Relaxed point defects in Tm3DyO6 (Ibca)

Each is one defect in a periodic cell, named by the atoms that it adds and removes. Nearby atoms may have rearranged, and its site needn't be the most stable one. Unless it was free, the lattice is the bulk crystal's, which may come from another functional.

One O vacancy (Dy8O47Tm24), relaxed in r2SCAN:
79
Lattice="0 0 -10.4303 0 10.4386 0 10.447 10.4386 -10.4303" pbc="T T T"
Tm 10.443 18.274 -20.518
O 9.304 12.052 -19.613
O 9.178 16.809 -19.282
Dy 10.105 10.436 -18.25
Tm 7.84 18.267 -18.247
O 9.177 14.504 -17.222
O 9.301 19.272 -16.885
O 8.847 11.697 -16.77
O 6.821 16.921 -16.762
Tm 10.436 13.045 -15.978
Tm 7.838 10.085 -15.642
Tm 7.836 15.306 -15.646
Tm 5.221 13.053 -15.305
O 6.817 11.7 -14.524
O 8.856 16.918 -14.522
O 4.078 6.826 -14.398
O 6.378 8.836 -14.397
O 9.294 14.055 -14.4
O 9.179 9.284 -14.069
O 3.955 11.59 -14.067
O 6.495 14.506 -14.068
Dy 4.884 5.22 -13.032
Tm 7.836 7.829 -13.035
Dy 5.567 10.434 -13.04
Tm 2.611 13.045 -13.033
Tm 7.841 13.051 -13.041
Dy 10.103 15.663 -13.038
O 3.955 9.29 -11.999
O 9.182 11.596 -12
O 6.494 16.813 -11.998
O 6.381 12.044 -11.68
O 4.061 14.056 -11.651
O 9.293 17.266 -11.67
O 3.625 6.489 -11.569
O 6.818 9.181 -11.548
O 1.594 11.696 -11.548
O 8.852 14.401 -11.545
Tm 5.222 7.824 -10.766
Tm 2.58 4.917 -10.47
Tm 2.613 10.09 -10.427
Tm 7.845 10.789 -10.43
Tm 7.831 16.013 -10.423
Tm 5.242 13.026 -10.115
O 1.574 6.487 -9.324
O 8.856 9.186 -9.302
O 3.632 11.734 -9.301
O 6.782 14.401 -9.304
O 1.198 3.618 -9.189
O 6.384 6.833 -9.176
O 4.078 8.849 -9.187
O 1.277 9.289 -8.853
O 6.501 11.586 -8.866
Tm 2.587 2.586 -7.79
Dy 0.353 5.216 -7.823
Tm 2.627 7.816 -7.833
Dy 4.887 10.445 -7.818
Tm 7.831 13.052 -7.822
Dy 5.564 15.673 -7.812
O 3.977 6.389 -6.767
O 6.497 9.291 -6.785
O 1.268 11.588 -6.777
O 1.162 6.821 -6.464
O 6.38 14.061 -6.456
O 4.065 12.031 -6.446
O 1.574 3.95 -6.319
O 3.63 9.179 -6.34
Tm 5.226 7.835 -5.554
Tm 2.621 5.566 -5.219
Tm 2.613 10.784 -5.206
Tm 0.005 7.826 -4.873
O 3.632 3.96 -4.082
O 1.591 9.179 -4.091
O 1.15 1.603 -3.967
O 1.274 6.37 -3.644
Tm 2.614 7.834 -2.613
Dy 0.341 10.438 -2.604
O 1.26 4.055 -1.588
O 1.154 8.837 -1.239
Tm 0.007 2.612 -0.341
